Relaxed structures: Cmce BaSiN2(010) on Pnma GdScO3(100)

1 cell of BaSiN2(010) on 1 of GdScO3(100), with [100] along [001]; the film is strained by +4.4% and −2.6% in the plane and −1.1% along its normal. The learned potential PET-MAD placed the film on the substrate, for up to three pairs of terminations. DFT then relaxed up to 6 Å on each side of the interface, with the rest of the substrate held and the rest of the film rigid, and the same atoms of each slab alone.

The interface (16 Ba, 14 Gd, 32 N, 42 O, 14 Sc and 16 Si atoms), relaxed in r2SCAN+rVV10:
134
Lattice="5.4513 0 0 0 7.9097 0 0 0 56" pbc="T T F"
O 3.458 0.139 7.245
O 3.458 3.818 7.244
O 0.577 1.98 7.69
Gd 2.818 5.934 7.924
Sc 5.276 0.117 8.097
Sc 5.275 3.841 8.096
Gd 2.663 1.981 8.238
O 4.933 5.934 8.262
O 1.576 4.501 9.187
O 1.577 7.364 9.187
O 4.427 0.512 9.84
O 4.426 3.441 9.839
O 2.001 1.978 10.513
Gd 0.15 5.933 10.514
Sc 2.69 0.018 10.865
Sc 2.69 3.937 10.866
O 3.405 5.933 11.108
Gd 5.339 1.978 11.256
O 1.065 4.496 12.019
O 1.067 7.369 12.019
O 3.767 0.512 12.61
O 3.767 3.443 12.61
O 0.68 1.977 13.424
Gd 2.626 5.932 13.365
Sc 0 0 13.723
Sc 0 3.955 13.723
O 4.771 5.932 14.023
Gd 2.825 1.977 14.081
O 1.685 4.467 14.837
O 1.685 7.398 14.837
O 4.41 0.512 15.48
O 4.41 3.443 15.48
Gd 0.1 5.932 16.235
O 2.046 1.977 16.294
Sc 2.726 0 16.593
Sc 2.726 3.955 16.593
O 3.406 5.932 16.893
Gd 5.352 1.977 16.951
O 1.041 4.467 17.707
O 1.041 7.398 17.707
O 3.767 0.512 18.35
O 3.767 3.443 18.35
Gd 2.626 5.932 19.105
O 0.68 1.977 19.164
Sc 0 0 19.463
Sc 0 3.955 19.463
Gd 2.825 1.977 19.821
O 4.771 5.932 19.763
O 1.685 4.467 20.577
O 1.685 7.398 20.577
O 4.413 0.48 21.226
O 4.377 3.413 21.197
Gd 0.103 5.979 21.918
O 2.055 1.965 22.07
Sc 2.737 3.946 22.334
Sc 2.757 0.023 22.389
Gd 5.32 1.962 22.718
O 3.409 5.926 22.664
O 0.95 4.407 23.286
O 1.042 7.397 23.445
O 3.87 0.544 24.105
O 3.753 3.439 24.123
Gd 2.753 5.972 24.895
O 0.554 2.012 24.99
Sc 0.085 4.077 24.997
Sc 0.159 7.851 25.199
O 4.853 5.945 25.586
Gd 2.619 2.128 25.694
O 1.808 4.249 25.98
O 2.005 7.763 26.028
Ba 0.377 4.838 28.225
Ba 3.003 7.69 28.421
N 1.715 2.293 28.808
N 4.417 2.351 28.767
N 3.068 4.925 28.836
N 0.264 7.645 28.803
Si 0.312 1.433 29.304
Si 3.054 3.228 29.329
Si 3.043 5.384 30.53
Si 0.285 7.176 30.508
N 1.661 6.282 31.016
N 0.296 0.97 31.063
N 3.039 3.684 31.09
N 4.384 6.297 31.093
Ba 3.018 0.926 31.821
Ba 0.304 3.746 31.786
Ba 3.018 4.855 33.755
Ba 0.294 7.686 33.756
N 0.294 4.872 34.423
N 3.019 7.668 34.427
N 1.656 2.314 34.514
N 4.383 2.314 34.517
Si 3.019 1.436 35.043
Si 0.294 3.194 35.04
Si 0.293 5.391 36.123
Si 3.017 7.148 36.125
N 4.378 6.264 36.648
N 3.02 0.918 36.742
N 0.294 3.712 36.739
N 1.651 6.276 36.653
Ba 0.291 0.905 37.409
Ba 3.021 3.726 37.412
Ba 0.292 4.855 39.379
Ba 3.02 7.686 39.38
N 3.02 4.872 40.048
N 1.657 2.314 40.141
N 4.382 2.314 40.139
N 0.293 7.668 40.051
Si 0.293 1.436 40.668
Si 3.02 3.194 40.664
Si 3.018 5.391 41.748
Si 0.292 7.148 41.749
N 1.652 6.264 42.273
N 4.376 6.276 42.277
N 0.294 0.918 42.367
N 3.02 3.712 42.364
Ba 3.016 0.905 43.033
Ba 0.296 3.726 43.036
Ba 3.02 4.864 44.996
Ba 0.293 7.703 45.004
N 1.656 2.327 45.738
N 4.383 2.328 45.741
N 0.294 4.867 45.669
N 3.017 7.702 45.671
Si 3.019 1.47 46.29
Si 0.295 3.189 46.288
Si 0.294 5.368 47.373
Si 3.019 7.198 47.374
N 1.654 6.286 47.84
N 4.38 6.279 47.835
N 3.016 0.964 47.989
N 0.292 3.694 47.988
Ba 0.294 0.658 48.671
Ba 3.02 4 48.673

The strained slab of Cmce BaSiN2(010) alone (16 Ba, 32 N and 16 Si atoms), relaxed in r2SCAN+rVV10:
64
Lattice="5.4513 0 0 0 7.9097 0 0 0 33.6" pbc="T T F"
Ba 2.985 0.027 6.612
Ba 0.26 4.662 6.611
N 2.985 4.93 7.206
N 0.26 7.669 7.206
N 1.622 2.345 7.374
N 4.348 2.345 7.375
Si 0.26 1.434 7.825
Si 2.985 3.255 7.825
Si 2.985 5.435 8.909
Si 0.26 7.163 8.909
N 1.623 6.299 9.448
N 4.348 6.299 9.447
N 0.26 0.925 9.532
N 2.985 3.763 9.533
Ba 2.985 0.921 10.218
Ba 0.259 3.765 10.214
Ba 2.984 4.878 12.163
Ba 0.26 7.708 12.164
N 0.26 4.894 12.831
N 2.984 7.691 12.835
N 1.622 2.336 12.922
N 4.348 2.337 12.925
Si 0.26 3.217 13.448
Si 2.985 1.459 13.451
Si 0.258 5.414 14.531
Si 2.983 7.17 14.533
N 0.26 3.735 15.148
N 1.616 6.299 15.061
N 4.343 6.286 15.056
N 2.985 0.941 15.15
Ba 0.256 0.928 15.817
Ba 2.987 3.749 15.82
Ba 0.258 4.878 17.787
Ba 2.986 7.708 17.788
N 1.623 2.337 18.55
N 4.347 2.336 18.547
N 2.985 4.894 18.456
N 0.259 7.691 18.459
Si 0.259 1.459 19.076
Si 2.986 3.217 19.073
Si 2.984 5.414 20.156
Si 0.257 7.17 20.158
N 1.617 6.286 20.681
N 4.342 6.299 20.686
N 0.26 0.941 20.775
N 2.986 3.735 20.772
Ba 2.982 0.928 21.441
Ba 0.261 3.749 21.444
Ba 2.986 4.886 23.404
Ba 0.259 7.726 23.412
N 1.622 2.35 24.146
N 4.349 2.35 24.15
N 0.26 4.889 24.077
N 2.983 7.725 24.079
Si 2.985 1.492 24.698
Si 0.261 3.211 24.696
Si 0.26 5.39 25.782
Si 2.984 7.221 25.782
N 1.62 6.309 26.248
N 4.346 6.302 26.243
N 2.982 0.986 26.398
N 0.258 3.716 26.396
Ba 0.26 0.681 27.079
Ba 2.985 4.023 27.081
